Relaxed point defects in LiNbO3 (R-3)

Each is one defect in a periodic cell, named by the atoms that it adds and removes. Nearby atoms may have rearranged, and its site needn't be the most stable one. Unless it was free, the lattice is the bulk crystal's, which may come from another functional.

Li in place of one Nb atom (Li17Nb15O48, charge +1, atomic moments summing to 0.9 μB), loosely relaxed in r2SCAN:
80
Lattice="-5.209 -9.0223 0 -10.4181 0 0 -5.209 -3.0074 -9.4789" pbc="T T T"
Nb -12.973 -4.468 -9.162
Nb -15.602 -9.003 -9.094
Nb -10.411 -8.978 -9.141
Nb -7.783 -4.504 -9.121
O -9.376 -10.402 -8.391
O -12.129 -9.181 -8.363
O -9.697 -7.399 -8.376
O -11.953 -5.862 -8.388
O -6.766 -5.919 -8.383
O -14.7 -4.663 -8.378
O -9.514 -4.689 -8.37
O -12.28 -2.881 -8.394
O -7.087 -2.905 -8.352
O -14.578 -10.409 -8.332
O -17.343 -9.185 -8.35
O -14.893 -7.401 -8.343
Li -5.149 -2.996 -7.685
Li -12.991 -7.5 -7.442
Li -7.819 -7.499 -7.426
Li -10.432 -2.968 -7.431
Li -13.002 -10.575 -6.764
Li -18.267 -10.462 -6.809
Li -15.576 -6.017 -6.78
Li -10.406 -5.942 -6.848
O -6.142 -4.49 -5.986
O -16.204 -10.633 -5.879
O -11.217 -10.462 -5.867
O -8.767 -8.866 -5.865
O -13.904 -8.711 -5.865
O -16.705 -7.701 -5.855
O -11.509 -7.436 -5.934
O -8.572 -6.181 -5.854
O -11.237 -4.299 -5.882
O -13.928 -3.001 -5.92
O -13.774 -5.947 -5.762
O -8.726 -3.163 -5.76
Li -5.255 -3.002 -5.34
Nb -10.608 -8.88 -5.189
Nb -15.59 -9.037 -5.087
Nb -7.714 -4.697 -5.09
Nb -12.943 -4.307 -5.107
Nb -7.862 -7.704 -4.414
Nb -13.117 -7.334 -4.381
Nb -10.255 -3.019 -4.389
O -12.027 -8.797 -3.688
O -6.755 -9.009 -3.609
O -9.54 -8.068 -3.556
O -14.794 -7.664 -3.584
O -7.189 -6.068 -3.625
O -4.625 -4.365 -3.597
O -12.08 -3.155 -3.642
O -9.637 -1.405 -3.613
O -12.446 -5.782 -3.528
O -9.281 -4.376 -3.516
O -6.668 -3.288 -3.5
O -5.295 -3.211 -3.368
Li -5.41 -6.15 -2.651
Li -7.779 -1.307 -2.662
Li -10.464 -5.867 -2.567
Li -2.253 -1.555 -2.575
Li -15.568 -8.982 -2.024
Li -10.401 -8.838 -1.899
Li -7.876 -4.555 -1.939
Li -12.912 -4.523 -1.926
O -13.676 -9.066 -1.151
O -3.442 -2.794 -1.154
O -6.179 -1.555 -1.162
O -8.481 -9.102 -1.105
O -11.282 -7.251 -1.115
O -6.074 -7.315 -1.121
O -14.041 -6.069 -1.125
O -8.839 -6.121 -1.098
O -11.066 -4.568 -1.102
O -5.919 -4.575 -1.097
O -8.644 -2.79 -1.125
O -11.387 -1.572 -1.101
Nb -5.175 -2.973 -0.374
Nb -13.017 -7.466 -0.347
Nb -7.792 -7.511 -0.322
Nb -10.358 -2.98 -0.326

Li in place of one Nb atom (Li17Nb15O48, charge +3, atomic moments summing to 2.6 μB), loosely relaxed in r2SCAN:
80
Lattice="-5.209 -9.0223 0 -10.4181 0 0 -5.209 -3.0074 -9.4789" pbc="T T T"
Nb -10.443 -9.136 -9.191
Nb -7.859 -4.54 -9.151
Nb -15.606 -9.029 -9.104
Nb -13.202 -4.451 -9.073
O -12.009 -5.854 -8.556
O -9.741 -7.453 -8.463
O -9.393 -10.477 -8.381
O -12.14 -9.25 -8.373
O -17.361 -9.228 -8.371
O -14.934 -7.426 -8.356
O -6.814 -5.949 -8.396
O -9.556 -4.756 -8.378
O -7.156 -2.96 -8.354
O -12.282 -2.922 -8.404
O -14.599 -10.441 -8.344
O -14.842 -4.65 -8.253
Li -5.291 -2.951 -7.592
Li -13.036 -7.564 -7.473
Li -10.423 -3.023 -7.463
Li -7.81 -7.537 -7.447
Li -10.404 -5.963 -6.87
Li -13.026 -10.588 -6.75
Li -18.263 -10.484 -6.788
Li -15.61 -5.955 -6.725
O -11.524 -7.463 -6.028
O -8.601 -6.225 -5.963
O -11.123 -4.317 -5.959
O -16.201 -10.624 -5.888
O -8.78 -8.894 -5.878
O -13.925 -8.706 -5.91
O -16.734 -7.686 -5.896
O -13.869 -3.043 -5.927
O -11.234 -10.503 -5.821
O -13.73 -5.947 -5.843
O -6.138 -4.465 -5.778
O -8.744 -3.139 -5.82
Li -5.191 -2.994 -5.28
Nb -10.625 -8.881 -5.229
Nb -7.832 -4.738 -5.156
Nb -12.814 -4.346 -5.195
Nb -15.612 -9.001 -5.125
Nb -7.87 -7.722 -4.449
Nb -13.137 -7.32 -4.449
Nb -10.215 -2.944 -4.422
O -12.04 -8.754 -3.727
O -7.229 -6.048 -3.675
O -12.015 -3.186 -3.697
O -6.781 -9.001 -3.622
O -9.585 -7.963 -3.626
O -14.807 -7.635 -3.636
O -12.412 -5.778 -3.595
O -9.66 -1.337 -3.614
O -4.357 -4.375 -3.508
O -9.148 -4.277 -3.54
O -4.479 -3.147 -3.403
Li -7.964 -1.023 -2.78
Li -5.529 -6.271 -2.636
Li -10.478 -5.912 -2.637
Li -2.252 -1.604 -2.641
O -6.32 -2.148 -2.1
Li -15.652 -9.053 -2.025
Li -10.275 -8.619 -1.997
Li -12.887 -4.66 -1.931
Li -7.969 -4.604 -1.89
O -11.291 -7.247 -1.153
O -5.937 -4.724 -1.181
O -11.078 -4.607 -1.152
O -3.507 -2.869 -1.156
O -5.92 -1.269 -1.164
O -13.679 -9.146 -1.111
O -8.525 -9.14 -1.137
O -6.096 -7.415 -1.111
O -14.045 -6.163 -1.141
O -8.866 -6.173 -1.11
O -11.449 -1.616 -1.124
O -8.71 -2.766 -1.043
Nb -7.845 -7.571 -0.312
Nb -12.975 -7.5 -0.335
Nb -5.199 -3.172 -0.339
Nb -10.47 -3.034 -0.322

Li in place of one Nb atom (Li17Nb15O48, charge +4, atomic moments summing to 1.7 μB), loosely relaxed in HSE06:
80
Lattice="-5.209 -9.0223 0 -10.4181 0 0 -5.209 -3.0074 -9.4789" pbc="T T T"
Nb -10.356 -9.214 -9.171
Nb -13.109 -4.51 -9.211
Nb -15.576 -9.022 -9.092
Nb -7.793 -4.499 -9.147
O -11.935 -5.862 -8.566
O -12.226 -2.976 -8.506
O -9.348 -10.528 -8.361
O -14.557 -10.431 -8.355
O -17.314 -9.259 -8.38
O -12.086 -9.224 -8.406
O -9.652 -7.53 -8.4
O -14.896 -7.424 -8.364
O -6.737 -5.891 -8.375
O -9.501 -4.735 -8.392
O -14.71 -4.689 -8.327
O -7.103 -2.933 -8.343
Li -12.906 -7.503 -7.724
Li -10.446 -3.049 -7.494
Li -5.19 -3.015 -7.493
Li -7.752 -7.51 -7.44
Li -13.049 -10.672 -6.769
Li -18.345 -10.415 -6.816
Li -15.638 -5.921 -6.767
Li -10.438 -5.934 -6.772
O -11.598 -7.476 -6.05
O -13.976 -2.97 -5.977
O -16.325 -10.711 -5.904
O -11.299 -10.421 -5.868
O -14.07 -8.825 -5.929
O -16.815 -7.762 -5.883
O -8.569 -6.215 -5.935
O -11.218 -4.347 -5.896
O -8.855 -8.874 -5.808
O -13.765 -5.923 -5.832
O -8.786 -3.191 -5.791
O -6.114 -4.395 -5.69
Nb -10.692 -8.856 -5.199
Nb -12.971 -4.25 -5.23
Nb -15.844 -9.136 -5.074
Nb -7.804 -4.736 -5.128
Li -5.242 -2.855 -5.104
Nb -13.372 -7.539 -4.739
Nb -7.958 -7.674 -4.428
Nb -10.271 -3.08 -4.432
O -12.161 -8.663 -3.772
O -14.899 -7.73 -3.693
O -7.231 -6.049 -3.669
O -12.087 -3.258 -3.719
O -9.774 -1.439 -3.657
O -6.889 -9.038 -3.645
O -9.649 -7.833 -3.597
O -9.178 -4.347 -3.541
O -12.909 -5.736 -3.378
O -14.01 -4.992 -3.422
O -4.99 -1.817 -3.362
Li -8.122 -0.97 -2.812
Li -5.448 -6.193 -2.66
O -6.009 -2.153 -2.651
Li -2.347 -1.683 -2.595
Li -10.134 -6.031 -2.534
Li -15.702 -9.022 -1.996
Li -10.201 -8.744 -1.927
Li -7.891 -4.582 -1.836
Li -12.92 -4.527 -1.574
O -5.97 -1.541 -1.393
O -13.659 -9.129 -1.16
O -11.228 -7.264 -1.152
O -5.867 -4.604 -1.187
O -8.433 -9.108 -1.1
O -6.054 -7.358 -1.109
O -8.813 -6.146 -1.078
O -11.045 -4.609 -1.111
O -3.439 -2.86 -1.121
O -8.685 -2.786 -1.118
O -11.424 -1.637 -1.118
O -14.004 -6.174 -1.033
Nb -12.897 -7.55 -0.353
Nb -7.795 -7.53 -0.278
Nb -10.422 -3.025 -0.319
Nb -5.058 -3.242 -0.205

Li in place of one Nb atom (Li17Nb15O48, charge +3, atomic moments summing to 2.5 μB), loosely relaxed in HSE06:
80
Lattice="-5.209 -9.0223 0 -10.4181 0 0 -5.209 -3.0074 -9.4789" pbc="T T T"
Nb -10.448 -9.113 -9.197
Nb -7.878 -4.539 -9.182
Nb -15.608 -9.037 -9.107
Nb -13.237 -4.445 -9.08
O -12.017 -5.81 -8.6
O -9.76 -7.445 -8.481
O -9.414 -10.47 -8.394
O -14.605 -10.439 -8.355
O -12.133 -9.256 -8.379
O -17.354 -9.239 -8.374
O -14.953 -7.438 -8.364
O -6.834 -5.93 -8.416
O -9.548 -4.771 -8.389
O -7.173 -2.968 -8.373
O -12.33 -2.927 -8.395
O -14.865 -4.65 -8.256
Li -5.336 -2.955 -7.753
Li -13.031 -7.555 -7.464
Li -10.439 -3.031 -7.471
Li -7.792 -7.527 -7.447
Li -10.355 -5.954 -6.858
Li -18.285 -10.497 -6.759
Li -13.011 -10.586 -6.716
Li -15.582 -5.931 -6.697
O -11.5 -7.452 -6.028
O -8.578 -6.218 -5.954
O -11.072 -4.299 -5.961
O -16.153 -10.616 -5.869
O -8.782 -8.879 -5.872
O -13.922 -8.679 -5.893
O -16.727 -7.7 -5.887
O -13.678 -5.934 -5.855
O -13.806 -3.051 -5.854
O -11.227 -10.466 -5.82
O -6.132 -4.468 -5.77
O -8.686 -3.131 -5.785
Li -5.164 -2.965 -5.419
Nb -10.623 -8.859 -5.223
Nb -12.737 -4.354 -5.186
Nb -15.603 -8.992 -5.113
Nb -7.807 -4.749 -5.145
Nb -7.875 -7.718 -4.464
Nb -13.138 -7.302 -4.467
Nb -10.158 -2.931 -4.417
O -12.039 -8.718 -3.745
O -7.223 -6.064 -3.685
O -11.948 -3.193 -3.703
O -6.769 -8.983 -3.64
O -9.566 -7.97 -3.63
O -14.791 -7.623 -3.649
O -12.427 -5.759 -3.602
O -9.643 -1.325 -3.612
O -4.541 -4.574 -3.484
O -9.11 -4.264 -3.537
O -4.74 -3.382 -3.449
Li -7.954 -0.955 -2.805
Li -2.18 -1.617 -2.674
Li -5.591 -6.37 -2.64
Li -10.489 -5.885 -2.625
Li -15.656 -9.07 -1.993
Li -10.246 -8.564 -1.983
O -6.338 -2.104 -2.034
Li -12.869 -4.704 -1.89
Li -8 -4.607 -1.857
O -5.941 -4.713 -1.157
O -3.542 -2.843 -1.169
O -5.839 -1.245 -1.172
O -13.656 -9.15 -1.109
O -8.512 -9.116 -1.127
O -6.107 -7.405 -1.102
O -11.313 -7.242 -1.139
O -14.042 -6.171 -1.113
O -8.874 -6.183 -1.095
O -11.088 -4.612 -1.134
O -11.46 -1.635 -1.13
O -8.753 -2.765 -1.017
Nb -7.841 -7.564 -0.295
Nb -12.983 -7.502 -0.311
Nb -5.211 -3.157 -0.341
Nb -10.494 -3.043 -0.307

Li in place of one Nb atom (Li17Nb15O48, charge +2, atomic moments summing to 1.7 μB), loosely relaxed in HSE06:
80
Lattice="-5.209 -9.0223 0 -10.4181 0 0 -5.209 -3.0074 -9.4789" pbc="T T T"
Nb -10.442 -9.002 -9.204
Nb -7.886 -4.517 -9.171
Nb -15.623 -9.03 -9.102
Nb -13.148 -4.459 -9.103
O -9.767 -7.39 -8.489
O -12.036 -5.884 -8.547
O -9.404 -10.407 -8.418
O -17.358 -9.23 -8.362
O -12.127 -9.227 -8.387
O -6.849 -5.896 -8.38
O -9.596 -4.711 -8.443
O -12.32 -2.916 -8.396
O -7.161 -2.945 -8.373
O -14.601 -10.415 -8.345
O -14.973 -7.422 -8.341
O -14.818 -4.64 -8.289
Li -5.279 -2.915 -7.906
Li -13.022 -7.54 -7.485
Li -7.823 -7.515 -7.472
Li -10.444 -3.022 -7.492
Li -10.386 -6.009 -6.944
Li -13.002 -10.627 -6.753
Li -18.302 -10.49 -6.805
Li -15.567 -5.931 -6.707
O -11.517 -7.488 -5.984
O -11.066 -4.321 -5.957
O -16.121 -10.634 -5.871
O -8.813 -8.914 -5.86
O -13.936 -8.668 -5.89
O -16.755 -7.741 -5.883
O -8.602 -6.261 -5.935
O -13.78 -3.071 -5.905
O -11.247 -10.501 -5.812
O -13.681 -5.942 -5.829
O -8.683 -3.177 -5.796
O -6.13 -4.541 -5.708
Li -5.158 -3.021 -5.502
Nb -10.647 -8.907 -5.189
Nb -12.734 -4.367 -5.188
Nb -15.602 -8.999 -5.102
Nb -7.823 -4.792 -5.125
Nb -7.899 -7.771 -4.451
Nb -13.14 -7.317 -4.44
Nb -10.147 -2.942 -4.424
O -12.066 -8.755 -3.722
O -7.264 -6.117 -3.671
O -11.943 -3.2 -3.709
O -6.772 -9.026 -3.639
O -9.57 -8.071 -3.587
O -14.811 -7.618 -3.648
O -12.398 -5.787 -3.594
O -9.617 -1.343 -3.617
O -9.101 -4.271 -3.532
O -4.392 -4.347 -3.483
O -4.558 -3.14 -3.55
Li -2.181 -1.617 -2.654
Li -7.878 -1.108 -2.708
Li -5.594 -6.304 -2.633
Li -10.485 -5.91 -2.56
O -6.284 -2.305 -2.088
Li -15.623 -9.045 -1.958
Li -10.324 -8.73 -1.907
Li -12.878 -4.673 -1.875
Li -7.967 -4.515 -1.822
O -5.93 -4.716 -1.186
O -3.517 -2.829 -1.159
O -13.728 -9.101 -1.098
O -8.506 -9.096 -1.12
O -6.11 -7.392 -1.11
O -11.311 -7.246 -1.117
O -14.029 -6.131 -1.138
O -8.872 -6.147 -1.089
O -11.091 -4.586 -1.111
O -11.462 -1.618 -1.1
O -6.107 -1.267 -1.082
O -8.765 -2.75 -1.035
Nb -5.258 -3.035 -0.464
Nb -13.021 -7.488 -0.324
Nb -7.827 -7.533 -0.313
Nb -10.476 -3.016 -0.275

Li in place of one Nb atom (Li17Nb15O48, charge +1, atomic moments summing to 0.9 μB), loosely relaxed in HSE06:
80
Lattice="-5.209 -9.0223 0 -10.4181 0 0 -5.209 -3.0074 -9.4789" pbc="T T T"
Nb -10.407 -8.977 -9.159
Nb -12.973 -4.468 -9.18
Nb -15.6 -9.002 -9.109
Nb -7.781 -4.501 -9.141
O -9.374 -10.388 -8.394
O -17.326 -9.198 -8.353
O -12.109 -9.193 -8.369
O -9.709 -7.405 -8.386
O -6.764 -5.899 -8.392
O -11.948 -5.844 -8.398
O -14.687 -4.671 -8.386
O -9.5 -4.698 -8.381
O -12.298 -2.89 -8.398
O -7.095 -2.912 -8.364
O -14.573 -10.391 -8.341
O -14.912 -7.405 -8.347
Li -5.147 -2.997 -7.706
Li -12.994 -7.505 -7.46
Li -7.814 -7.498 -7.442
Li -10.434 -2.963 -7.449
Li -18.27 -10.463 -6.79
Li -15.58 -6.014 -6.763
Li -10.404 -5.939 -6.844
Li -12.996 -10.579 -6.747
O -6.175 -4.492 -5.978
O -16.183 -10.628 -5.872
O -8.776 -8.848 -5.86
O -13.925 -8.697 -5.857
O -11.521 -7.435 -5.935
O -8.563 -6.19 -5.853
O -11.232 -4.285 -5.88
O -13.91 -3.026 -5.901
O -11.2 -10.44 -5.841
O -16.714 -7.725 -5.844
O -13.755 -5.949 -5.759
O -8.74 -3.184 -5.76
Li -5.254 -3.007 -5.37
Nb -10.607 -8.86 -5.183
Nb -15.594 -9.038 -5.071
Nb -7.733 -4.704 -5.081
Nb -12.925 -4.322 -5.099
Nb -7.862 -7.706 -4.424
Nb -13.124 -7.334 -4.397
Nb -10.252 -3.015 -4.402
O -12.018 -8.773 -3.701
O -12.066 -3.17 -3.652
O -6.758 -8.998 -3.615
O -9.527 -8.08 -3.564
O -14.783 -7.675 -3.592
O -7.208 -6.074 -3.635
O -4.646 -4.351 -3.595
O -9.651 -1.41 -3.619
O -12.464 -5.79 -3.533
O -9.286 -4.365 -3.526
O -6.656 -3.307 -3.505
O -5.311 -3.213 -3.381
Li -5.42 -6.16 -2.661
Li -7.779 -1.289 -2.671
Li -10.467 -5.866 -2.569
Li -2.237 -1.563 -2.582
Li -15.568 -8.981 -2.01
Li -10.393 -8.828 -1.883
Li -7.886 -4.554 -1.925
Li -12.909 -4.53 -1.909
O -13.661 -9.056 -1.14
O -8.459 -9.09 -1.097
O -6.089 -7.302 -1.113
O -11.291 -7.243 -1.104
O -14.041 -6.092 -1.113
O -8.843 -6.137 -1.091
O -11.053 -4.564 -1.093
O -5.905 -4.564 -1.09
O -8.663 -2.779 -1.119
O -3.454 -2.782 -1.146
O -11.387 -1.588 -1.094
O -6.178 -1.566 -1.15
Nb -5.173 -2.97 -0.356
Nb -13.013 -7.469 -0.326
Nb -7.792 -7.506 -0.305
Nb -10.36 -2.981 -0.309

Li in place of one Nb atom (Li17Nb15O48), loosely relaxed in HSE06:
80
Lattice="-5.209 -9.0223 0 -10.4181 0 0 -5.209 -3.0074 -9.4789" pbc="T T T"
Nb -12.976 -4.476 -9.186
Nb -15.6 -8.999 -9.119
Nb -10.399 -8.978 -9.149
Nb -7.803 -4.5 -9.133
O -9.366 -10.389 -8.387
O -17.321 -9.197 -8.357
O -12.108 -9.197 -8.362
O -14.913 -7.403 -8.355
O -9.699 -7.389 -8.423
O -11.944 -5.865 -8.448
O -6.775 -5.898 -8.393
O -14.686 -4.68 -8.388
O -9.533 -4.698 -8.415
O -12.297 -2.897 -8.399
O -7.117 -2.908 -8.36
O -14.579 -10.388 -8.347
Li -12.983 -7.512 -7.464
Li -5.153 -3.004 -7.544
Li -7.811 -7.487 -7.436
Li -10.462 -2.96 -7.446
Li -10.404 -5.905 -6.85
Li -18.275 -10.455 -6.79
Li -15.582 -6.026 -6.763
Li -12.995 -10.587 -6.745
O -6.148 -4.462 -6.027
O -16.213 -10.634 -5.895
O -8.772 -8.818 -5.895
O -13.925 -8.725 -5.858
O -11.515 -7.448 -5.947
O -13.967 -2.993 -5.915
O -11.185 -10.451 -5.846
O -16.694 -7.721 -5.847
O -8.52 -6.147 -5.805
O -13.767 -5.959 -5.755
O -11.33 -4.284 -5.824
O -8.756 -3.202 -5.771
Nb -10.589 -8.868 -5.197
Nb -15.597 -9.068 -5.071
Li -5.286 -3.004 -5.147
Nb -7.653 -4.629 -5.048
Nb -13.07 -4.294 -5.037
Nb -7.843 -7.665 -4.443
Nb -13.112 -7.352 -4.399
Nb -10.31 -3.071 -4.423
O -12.004 -8.79 -3.712
O -9.677 -1.448 -3.65
O -6.755 -8.993 -3.633
O -9.508 -8.089 -3.585
O -14.768 -7.696 -3.591
O -7.172 -6.073 -3.624
O -4.474 -4.37 -3.559
O -12.104 -3.157 -3.626
O -12.448 -5.828 -3.524
O -9.324 -4.379 -3.526
O -6.672 -3.375 -3.497
O -5.241 -3.203 -3.251
Li -5.338 -6.034 -2.691
Li -7.721 -1.447 -2.739
Li -10.493 -5.828 -2.568
Li -2.228 -1.542 -2.587
Li -15.549 -8.96 -2.022
Li -12.989 -4.524 -1.97
Li -7.814 -4.514 -2.004
Li -10.402 -8.817 -1.918
O -6.194 -1.544 -1.17
O -13.662 -9.06 -1.138
O -8.465 -9.085 -1.098
O -6.08 -7.305 -1.105
O -11.288 -7.248 -1.108
O -14.041 -6.101 -1.104
O -8.839 -6.129 -1.093
O -11.07 -4.558 -1.094
O -5.923 -4.605 -1.083
O -8.677 -2.775 -1.126
O -3.431 -2.776 -1.144
O -11.393 -1.573 -1.09
Nb -5.184 -2.981 -0.454
Nb -13.012 -7.476 -0.323
Nb -7.784 -7.501 -0.311
Nb -10.375 -2.972 -0.315

Li in place of one Nb atom (Li17Nb15O48, charge -1, atomic moments summing to 0.9 μB), loosely relaxed in HSE06:
80
Lattice="-5.209 -9.0223 0 -10.4181 0 0 -5.209 -3.0074 -9.4789" pbc="T T T"
Nb -10.387 -8.999 -9.152
Nb -12.932 -4.496 -9.235
Nb -15.583 -9.003 -9.138
Nb -7.777 -4.514 -9.099
O -9.671 -7.406 -8.465
O -11.899 -5.908 -8.539
O -14.57 -10.396 -8.354
O -9.348 -10.397 -8.373
O -17.303 -9.198 -8.371
O -12.101 -9.191 -8.372
O -14.879 -7.42 -8.366
O -14.613 -4.709 -8.391
O -9.527 -4.712 -8.449
O -12.267 -2.924 -8.42
O -6.717 -5.883 -8.345
O -7.119 -2.896 -8.345
Li -12.973 -7.516 -7.507
Li -7.813 -7.486 -7.419
Li -10.42 -2.965 -7.443
Li -5.165 -3 -7.287
Li -10.357 -5.896 -6.861
Li -18.305 -10.457 -6.741
Li -13.043 -10.543 -6.736
Li -15.659 -6.01 -6.737
O -11.551 -7.448 -5.989
O -6.124 -4.393 -5.993
O -16.321 -10.587 -5.93
O -8.788 -8.82 -5.906
O -16.721 -7.663 -5.864
O -11.38 -4.279 -5.912
O -8.898 -3.211 -5.879
O -14.047 -3.007 -5.863
O -11.191 -10.438 -5.833
O -13.981 -8.739 -5.835
O -8.577 -6.156 -5.759
O -13.845 -5.971 -5.743
Nb -10.588 -8.839 -5.218
Nb -15.696 -9.062 -5.065
Nb -13.078 -4.317 -5.081
Nb -7.645 -4.46 -4.989
Li -5.453 -2.937 -4.825
Nb -7.894 -7.522 -4.478
Nb -10.353 -3.09 -4.472
Nb -13.155 -7.383 -4.411
O -6.792 -8.928 -3.66
O -12.013 -8.788 -3.728
O -12.156 -3.16 -3.672
O -7.134 -3.247 -3.683
O -9.75 -1.461 -3.675
O -9.538 -8.023 -3.598
O -14.791 -7.688 -3.564
O -7.146 -5.995 -3.608
O -12.428 -5.86 -3.568
O -9.543 -4.473 -3.577
O -4.208 -4.32 -3.37
O -4.714 -3.146 -3.006
Li -7.772 -1.58 -2.859
Li -5.356 -6.074 -2.632
Li -10.537 -5.926 -2.647
Li -2.204 -1.508 -2.599
Li -7.829 -4.478 -2.112
Li -15.538 -8.966 -2.036
Li -10.424 -8.828 -1.956
Li -12.88 -4.545 -1.979
O -13.641 -9.071 -1.151
O -8.666 -2.784 -1.16
O -6.131 -1.555 -1.226
O -8.445 -9.113 -1.101
O -11.282 -7.255 -1.122
O -6.064 -7.334 -1.096
O -8.825 -6.157 -1.103
O -14.027 -6.134 -1.11
O -11.05 -4.556 -1.086
O -5.897 -4.645 -1.134
O -3.301 -2.829 -1.065
O -11.357 -1.564 -1.068
Nb -5.132 -3.013 -0.546
Nb -12.998 -7.497 -0.314
Nb -7.777 -7.528 -0.312
Nb -10.343 -2.97 -0.308

Li in place of one Nb atom (Li17Nb15O48, charge -2), loosely relaxed in HSE06:
80
Lattice="-5.209 -9.0223 0 -10.4181 0 0 -5.209 -3.0074 -9.4789" pbc="T T T"
Nb -10.374 -8.982 -9.184
Nb -12.88 -4.521 -9.243
Nb -15.57 -9.006 -9.142
Nb -7.757 -4.538 -9.064
O -11.862 -5.945 -8.605
O -9.645 -7.406 -8.516
O -9.526 -4.703 -8.491
O -14.562 -10.406 -8.358
O -9.339 -10.385 -8.39
O -17.291 -9.193 -8.381
O -12.084 -9.192 -8.386
O -14.842 -7.44 -8.364
O -14.561 -4.726 -8.384
O -12.249 -2.931 -8.427
O -6.659 -5.866 -8.282
O -7.101 -2.891 -8.332
Li -12.942 -7.541 -7.537
Li -7.808 -7.496 -7.43
Li -10.416 -2.964 -7.442
Li -5.186 -2.974 -7.192
Li -10.383 -5.887 -6.89
Li -13.049 -10.56 -6.746
Li -18.298 -10.456 -6.749
Li -15.666 -6 -6.711
O -16.33 -10.591 -5.951
O -11.556 -7.47 -5.998
O -8.803 -8.835 -5.918
O -16.722 -7.676 -5.861
O -6.11 -4.379 -5.946
O -8.93 -3.253 -5.917
O -14.059 -2.951 -5.86
O -11.206 -10.476 -5.795
O -13.984 -8.753 -5.848
O -8.583 -6.172 -5.779
O -11.459 -4.278 -5.838
O -13.867 -5.942 -5.704
Nb -10.599 -8.864 -5.217
Nb -15.685 -9.091 -5.066
Nb -7.666 -4.471 -5.001
Nb -13.197 -4.263 -4.976
Li -5.499 -2.943 -4.589
Nb -7.887 -7.539 -4.49
Nb -10.389 -3.132 -4.484
Nb -13.153 -7.369 -4.417
O -6.802 -8.941 -3.665
O -12.024 -8.798 -3.735
O -7.248 -3.25 -3.682
O -9.755 -1.476 -3.702
O -9.54 -8.039 -3.609
O -14.788 -7.69 -3.574
O -7.156 -6.005 -3.622
O -9.58 -4.523 -3.598
O -12.14 -3.11 -3.635
O -12.409 -5.895 -3.537
O -4.139 -4.225 -3.33
O -4.684 -2.945 -2.873
Li -7.796 -1.569 -2.871
Li -5.293 -5.945 -2.704
Li -10.547 -5.953 -2.647
Li -2.283 -1.532 -2.57
Li -15.541 -8.958 -2.051
Li -7.85 -4.502 -2.123
Li -10.417 -8.846 -1.968
Li -12.905 -4.52 -2.021
O -13.631 -9.079 -1.159
O -5.881 -4.657 -1.184
O -8.649 -2.79 -1.164
O -6.105 -1.512 -1.247
O -8.429 -9.143 -1.097
O -11.272 -7.265 -1.122
O -6.064 -7.345 -1.112
O -14.016 -6.151 -1.133
O -8.808 -6.175 -1.106
O -11.024 -4.55 -1.072
O -3.162 -2.913 -0.966
O -11.328 -1.555 -1.035
Nb -5.059 -3.009 -0.706
Nb -7.759 -7.554 -0.315
Nb -12.995 -7.508 -0.322
Nb -10.316 -2.964 -0.287

Li in place of one Nb atom (Li17Nb15O48, charge -3, atomic moments summing to 0.8 μB), loosely relaxed in HSE06:
80
Lattice="-5.209 -9.0223 0 -10.4181 0 0 -5.209 -3.0074 -9.4789" pbc="T T T"
Nb -10.309 -8.759 -9.175
Nb -8.091 -4.552 -9.208
Nb -15.628 -9.033 -9.114
Nb -12.942 -4.703 -9.117
O -12.067 -9.128 -8.466
O -6.896 -5.888 -8.474
O -9.401 -10.352 -8.431
O -14.76 -4.708 -8.411
O -12.315 -3.009 -8.447
O -7.159 -2.968 -8.442
O -14.574 -10.378 -8.293
O -17.324 -9.259 -8.303
O -14.997 -7.441 -8.312
O -9.54 -4.536 -8.171
O -9.577 -7.502 -8.139
O -12.177 -5.966 -8.11
Li -5.225 -2.997 -7.532
Li -13.018 -7.661 -7.418
Li -7.716 -7.443 -7.417
Li -10.506 -2.947 -7.437
Li -10.392 -6.016 -7.022
Li -13.071 -10.61 -6.757
Li -18.248 -10.408 -6.766
Li -15.543 -6.053 -6.763
O -11.196 -10.578 -5.974
O -13.874 -3.084 -6.033
O -16.678 -7.666 -5.871
O -6.037 -4.451 -5.939
O -16.238 -10.606 -5.845
O -13.927 -8.778 -5.844
O -11.216 -4.297 -5.83
O -8.765 -8.915 -5.694
O -11.471 -7.708 -5.728
O -8.431 -6.079 -5.725
O -13.774 -6.01 -5.703
O -8.688 -3.123 -5.672
Nb -12.979 -4.369 -5.124
Nb -10.516 -9.242 -4.958
Nb -15.636 -8.997 -5.047
Li -5.126 -3.008 -4.96
Nb -7.546 -4.512 -4.945
Nb -12.973 -7.456 -4.382
Nb -7.922 -7.526 -4.39
Nb -10.297 -3.064 -4.391
O -12.115 -3.186 -3.666
O -12.05 -8.931 -3.55
O -6.794 -8.897 -3.631
O -14.73 -7.719 -3.615
O -7.063 -5.993 -3.563
O -12.288 -5.925 -3.566
O -9.722 -1.435 -3.598
O -9.545 -7.698 -3.502
O -9.375 -4.398 -3.487
O -4.049 -4.167 -3.531
O -6.736 -3.321 -3.48
O -4.669 -1.523 -3.502
Li -2.491 -1.482 -2.726
Li -5.328 -6.316 -2.58
Li -10.413 -6.008 -2.618
Li -7.966 -1.351 -2.637
Nb -5.31 -2.902 -2.143
Li -15.65 -9.049 -2.034
Li -10.417 -8.808 -1.983
Li -12.874 -4.619 -2.002
Li -7.947 -4.603 -1.964
O -5.776 -4.577 -1.259
O -3.568 -2.747 -1.268
O -13.778 -9.081 -1.16
O -6.097 -7.397 -1.172
O -11.427 -1.626 -1.221
O -6.297 -1.636 -1.191
O -8.585 -9.076 -1.096
O -11.346 -7.304 -1.066
O -8.838 -6.166 -1.058
O -14.013 -6.09 -1.108
O -11.092 -4.582 -1.08
O -8.691 -2.864 -1.063
Nb -13.098 -7.593 -0.294
Nb -7.714 -7.541 -0.286
Nb -10.488 -2.93 -0.307
